Relaxed point defects in Mn5Ga3 (P4/mmm)

Each is one defect in a periodic cell, named by the atoms that it adds and removes. Nearby atoms may have rearranged, and its site needn't be the most stable one. Unless it was free, the lattice is the bulk crystal's, which may come from another functional.

One Mn vacancy (Ga30Mn49, net moment 3.2 μB), relaxed in r2SCAN:
79
Lattice="7.8637 3.9318 0 -3.9318 7.8637 0 0 0 14.5114" pbc="T T T"
Mn -0.002 0.024 0.029
Ga 1.967 1.965 0.013
Mn 0.002 3.907 0.029
Ga -1.966 5.898 0.004
Ga 1.978 5.897 0.004
Ga 5.896 5.899 0.013
Mn 0.005 7.864 0.001
Mn 3.927 7.863 0.001
Ga 1.954 9.83 0.004
Mn 3.918 1.96 1.84
Mn 1.976 3.925 1.816
Mn 5.887 3.938 1.816
Mn 0.01 5.892 1.84
Mn 3.946 5.903 1.84
Mn -1.958 7.866 1.817
Mn 1.966 7.864 1.825
Mn 5.89 7.861 1.817
Mn 3.922 9.835 1.84
Ga 0 0.038 3.568
Ga 1.938 1.966 3.592
Ga 0 3.893 3.568
Ga 3.932 3.932 3.629
Ga -1.966 5.898 3.627
Ga 1.965 5.901 3.627
Ga 5.925 5.897 3.592
Ga 0.008 7.865 3.629
Ga 3.924 7.862 3.629
Ga 1.967 9.827 3.627
Mn 0 1.966 5.434
Mn 3.94 1.97 5.414
Mn -1.952 3.917 5.391
Mn 1.949 3.917 5.393
Mn 5.914 3.947 5.393
Mn -0.004 5.897 5.407
Mn 3.924 5.894 5.414
Mn -1.98 7.879 5.391
Mn 1.966 7.864 5.435
Mn 3.936 9.831 5.407
Mn 0.002 0.001 7.246
Mn -0.002 3.931 7.246
Mn 3.932 3.932 7.242
Ga -1.966 5.898 7.243
Ga 1.963 5.888 7.247
Mn -0.008 7.865 7.247
Mn 3.94 7.863 7.247
Ga 1.969 9.839 7.247
Ga 1.971 1.966 7.251
Ga 5.893 5.898 7.251
Mn 0 1.966 9.089
Mn 3.93 1.965 9.087
Mn -1.962 3.932 9.088
Mn 1.963 3.93 9.085
Mn 5.901 3.934 9.085
Mn -0.002 5.895 9.086
Mn 3.934 5.898 9.087
Mn -1.97 7.863 9.088
Mn 1.966 7.864 9.075
Mn 3.933 9.832 9.086
Ga 0.001 0.005 10.895
Ga 1.961 1.965 10.892
Ga -0.001 3.926 10.895
Ga 3.932 3.932 10.877
Ga -1.966 5.898 10.887
Ga 1.965 5.898 10.881
Ga 5.902 5.899 10.892
Ga 0.003 7.86 10.88
Ga 3.929 7.867 10.88
Ga 1.967 9.83 10.881
Mn 0 1.966 12.729
Mn 1.973 3.926 12.678
Mn 5.891 3.938 12.678
Mn 0.004 5.89 12.692
Mn 3.926 5.899 12.672
Mn -1.955 7.865 12.682
Mn 1.966 7.864 12.68
Mn 5.886 7.862 12.682
Mn 0.006 9.828 12.672
Mn 3.928 9.838 12.692
Mn 3.932 3.932 14.502

One Ga vacancy (Ga29Mn50), relaxed in r2SCAN:
79
Lattice="7.8637 3.9318 0 -3.9318 7.8637 0 0 0 14.5114" pbc="T T T"
Mn 0.003 0 0
Mn 0 3.929 0
Mn 3.929 3.931 0
Mn 0 7.866 0
Ga 1.966 1.966 0.052
Mn 5.898 3.932 1.824
Mn 0 5.898 1.824
Mn 3.932 5.904 1.826
Mn 1.973 7.863 1.826
Mn 5.891 7.864 1.826
Mn 3.931 9.823 1.826
Mn -0.009 1.966 1.855
Mn 1.966 3.941 1.855
Mn -1.966 7.855 1.855
Mn 0.009 9.83 1.855
Ga 0.022 0.016 3.628
Ga 0.016 3.91 3.628
Ga 3.91 3.916 3.628
Ga -1.952 5.869 3.628
Ga 1.952 5.927 3.628
Ga 5.869 5.884 3.628
Ga -0.016 7.886 3.628
Ga 3.932 7.864 3.628
Ga 1.995 9.844 3.628
Mn -0.009 1.966 5.401
Mn 1.966 3.941 5.401
Mn 5.898 3.932 5.432
Mn 0 5.898 5.432
Mn 3.933 5.904 5.43
Mn -1.966 7.855 5.401
Mn 1.973 7.863 5.43
Mn 5.891 7.864 5.43
Mn 0.009 9.83 5.401
Mn 3.931 9.823 5.43
Ga 1.966 1.966 7.204
Mn 0.003 0 7.256
Mn 0 3.929 7.256
Mn 3.929 3.931 7.256
Ga -1.967 5.898 7.265
Ga 1.967 5.897 7.265
Ga 5.898 5.899 7.265
Mn 0 7.866 7.256
Mn 3.932 7.864 7.258
Ga 1.965 9.829 7.265
Mn 0.005 1.965 9.092
Mn 3.927 1.967 9.092
Mn -1.965 3.931 9.09
Mn 1.965 3.927 9.092
Mn 5.898 3.932 9.088
Mn 0 5.898 9.088
Mn 3.931 5.897 9.09
Mn -1.965 7.869 9.092
Mn 1.965 7.864 9.09
Mn 3.932 9.83 9.09
Ga 1.966 1.966 10.884
Ga -0.002 3.933 10.884
Ga 3.933 3.933 10.884
Ga 7.862 3.93 10.884
Ga -1.965 5.897 10.884
Ga 1.965 5.898 10.884
Ga 5.897 5.897 10.884
Ga 0.002 7.862 10.884
Ga 3.932 7.864 10.884
Ga 1.967 9.83 10.884
Mn 0.005 1.965 12.675
Mn 3.927 1.967 12.675
Mn -1.965 3.931 12.677
Mn 1.965 3.927 12.675
Mn 5.898 3.932 12.679
Mn 0 5.898 12.679
Mn 3.931 5.897 12.677
Mn -1.965 7.869 12.675
Mn 1.965 7.864 12.677
Mn 3.933 9.83 12.677
Ga -1.967 5.898 14.502
Ga 1.967 5.897 14.502
Ga 5.898 5.899 14.502
Mn 3.932 7.864 14.509
Ga 1.965 9.829 14.502
